Relaxed structures from a DFT study of Sn on Si's site next to a vacancy of Si in Si (Fd-3m)

They can include metastable forms, forms that only their symmetry keeps from distorting, and reference structures, such as a clean host or a free molecule. Many lattices were held, and may come from another functional. Learned potentials proposed many of the starting structures, and made any amorphous part.

A supercell with the defect (214 Si and 1 Sn atoms, charge -2), relaxed in r2SCAN:
215
Lattice="16.3327 0 0 0 0 16.3327 0 -16.3327 0" pbc="T T T"
Si 0.681 -15.656 0.676
Si 6.137 -15.65 0.685
Si 11.583 -15.66 0.659
Si 3.403 -12.924 0.684
Si 8.853 -12.932 0.674
Si 14.297 -12.946 0.658
Si 0.679 -10.215 0.674
Si 6.124 -10.205 0.684
Si 11.571 -10.215 0.673
Si 3.396 -7.477 0.697
Si 8.844 -7.485 0.683
Si 14.29 -7.499 0.681
Si 0.679 -4.761 0.685
Si 6.116 -4.756 0.696
Si 11.565 -4.765 0.68
Si 3.399 -2.04 0.685
Si 8.853 -2.037 0.674
Si 14.295 -2.043 0.674
Si 4.768 -14.29 2.041
Si 10.217 -14.298 2.025
Si 15.654 -14.294 2.037
Si 2.043 -11.556 2.041
Si 7.489 -11.57 2.039
Si 12.937 -11.578 2.025
Si 4.761 -8.84 2.049
Si 10.209 -8.85 2.038
Si 15.654 -8.84 2.047
Si 7.479 -6.122 2.048
Si 12.929 -6.131 2.038
Si 10.196 -3.405 2.037
Si 15.651 -3.398 2.046
Si 2.038 -0.679 2.047
Si 7.48 -0.685 2.047
Si 12.933 -0.682 2.036
Si 2.035 -6.109 2.063
Si 4.75 -3.395 2.063
Si 8.843 -15.65 3.39
Si 14.294 -15.656 3.406
Si 3.402 -15.647 3.406
Si 0.681 -12.917 3.39
Si 6.122 -12.923 3.405
Si 11.572 -12.933 3.391
Si 3.395 -10.191 3.414
Si 8.843 -10.205 3.403
Si 14.289 -10.206 3.39
Si 0.666 -7.458 3.431
Si 6.113 -7.475 3.414
Si 11.562 -7.484 3.404
Si 8.831 -4.756 3.411
Si 14.284 -4.765 3.402
Si 3.377 -4.737 3.441
Si 0.67 -2.032 3.417
Si 6.099 -2.026 3.428
Si 11.554 -2.042 3.387
Si 2.039 -14.274 4.746
Si 12.909 -3.403 4.74
Si 10.193 -0.68 4.748
Si 7.486 -14.29 4.759
Si 12.928 -14.288 4.758
Si 4.759 -11.558 4.768
Si 10.209 -11.57 4.756
Si 15.651 -11.556 4.75
Si 2.034 -8.824 4.781
Si 7.479 -8.84 4.766
Si 12.929 -8.848 4.758
Si 4.748 -6.109 4.779
Si 10.196 -6.121 4.766
Si 15.65 -6.075 4.812
Si 2.012 -3.371 4.82
Si 7.464 -3.395 4.778
Si 4.718 -0.68 4.81
Si 15.647 -0.675 4.784
Si 11.546 -15.652 6.104
Si 0.698 -15.622 6.114
Si 6.122 -15.647 6.125
Si 3.403 -12.927 6.124
Si 8.844 -12.924 6.124
Si 14.292 -12.911 6.107
Si 0.678 -10.205 6.129
Si 6.113 -10.191 6.132
Si 11.563 -10.207 6.124
Si 8.83 -7.477 6.132
Si 14.285 -7.485 6.125
Si 11.564 -4.767 6.122
Si 14.252 -2.059 6.109
Si 8.842 -2.04 6.128
Si 3.375 -7.445 6.153
Si 0.619 -4.661 6.225
Si 6.086 -4.737 6.15
Si 3.307 -1.98 6.22
Si 12.914 -0.663 7.446
Si 4.781 -14.274 7.488
Si 10.208 -14.29 7.479
Si 15.635 -14.282 7.451
Si 2.038 -11.574 7.49
Si 7.486 -11.556 7.484
Si 12.93 -11.57 7.48
Si 4.747 -8.824 7.493
Si 10.196 -8.849 7.483
Si 15.652 -8.841 7.49
Si 2.01 -6.064 7.518
Si 7.464 -6.109 7.492
Si 12.912 -6.143 7.486
Si 4.708 -3.371 7.515
Si 10.211 -3.399 7.488
Si 7.48 -0.679 7.489
Si 15.578 -3.268 7.612
Si 1.918 -0.623 7.609
Si 14.417 -15.786 8.772
Si 8.852 -15.656 8.846
Si 3.413 -15.622 8.83
Si 0.685 -12.955 8.843
Si 11.618 -12.98 8.844
Si 6.137 -12.917 8.846
Si 3.398 -10.205 8.849
Si 8.853 -10.215 8.848
Si 14.295 -10.214 8.846
Si 11.556 -7.499 8.846
Si 8.843 -4.761 8.848
Si 14.256 -4.773 8.83
Si 11.59 -2.047 8.841
Si 0.67 -7.471 8.857
Si 6.096 -7.458 8.861
Si 3.302 -4.66 8.909
Si 6.11 -2.032 8.857
Sn -0.001 -1.36 9.527
Si 13.031 -14.394 10.146
Si 2.076 -14.282 10.225
Si 7.49 -14.294 10.206
Si 4.777 -11.555 10.208
Si 10.236 -11.597 10.193
Si 15.663 -11.584 10.197
Si 12.934 -8.85 10.205
Si 2.038 -8.841 10.208
Si 7.48 -8.84 10.206
Si 4.715 -6.075 10.21
Si 10.196 -6.137 10.208
Si 15.648 -6.1 10.212
Si 7.481 -3.398 10.209
Si 12.92 -3.433 10.225
Si 4.743 -0.675 10.213
Si 10.223 -0.69 10.197
Si 1.915 -3.268 10.282
Si 0.755 -15.786 11.443
Si 14.414 -2.099 11.446
Si 11.625 -15.684 11.54
Si 14.323 -12.99 11.537
Si 6.122 -15.656 11.566
Si 3.421 -12.911 11.568
Si 8.869 -12.946 11.563
Si 0.681 -10.214 11.565
Si 6.137 -10.206 11.571
Si 11.586 -10.231 11.562
Si 3.403 -7.485 11.575
Si 8.846 -7.499 11.57
Si 14.295 -7.481 11.565
Si 0.698 -4.773 11.604
Si 6.125 -4.765 11.575
Si 11.551 -4.78 11.566
Si 3.418 -2.059 11.608
Si 8.853 -2.043 11.565
Si 15.714 -14.394 12.829
Si 13.026 -0.742 12.834
Si 4.769 -14.288 12.932
Si 10.247 -14.318 12.904
Si 2.048 -11.57 12.93
Si 7.503 -11.578 12.923
Si 12.958 -11.61 12.902
Si 10.219 -8.863 12.922
Si 15.654 -8.85 12.925
Si 4.77 -8.848 12.931
Si 2.041 -6.143 12.948
Si 7.489 -6.131 12.931
Si 12.929 -6.127 12.931
Si 10.211 -3.408 12.929
Si 15.635 -3.433 12.94
Si 2.081 -0.663 12.946
Si 7.491 -0.682 12.927
Si 4.787 -3.403 12.95
Si 14.32 -15.684 14.235
Si 0.683 -12.98 14.242
Si 11.615 -2.042 14.245
Si 3.423 -15.651 14.314
Si 8.869 -15.659 14.277
Si 6.137 -12.933 14.288
Si 11.585 -12.946 14.275
Si 3.403 -10.207 14.297
Si 8.854 -10.214 14.288
Si 14.298 -10.231 14.274
Si 0.681 -7.499 14.304
Si 6.123 -7.484 14.298
Si 11.573 -7.497 14.286
Si 3.405 -4.767 14.296
Si 8.847 -4.764 14.295
Si 14.294 -4.78 14.308
Si 0.686 -2.047 14.27
Si 6.14 -2.042 14.306
Si 7.502 -14.298 15.643
Si 12.956 -14.318 15.613
Si 10.22 -11.58 15.64
Si 15.667 -11.597 15.624
Si 12.938 -8.863 15.64
Si 10.211 -6.132 15.649
Si 2.039 -3.399 15.649
Si 12.931 -3.408 15.649
Si 10.234 -0.696 15.626
Si 15.663 -0.69 15.637
Si 2.048 -14.29 15.652
Si 4.771 -11.57 15.651
Si 2.044 -8.849 15.664
Si 7.489 -8.85 15.651
Si 4.761 -6.122 15.664
Si 15.652 -6.137 15.664
Si 7.49 -3.405 15.664
Si 4.779 -0.68 15.667
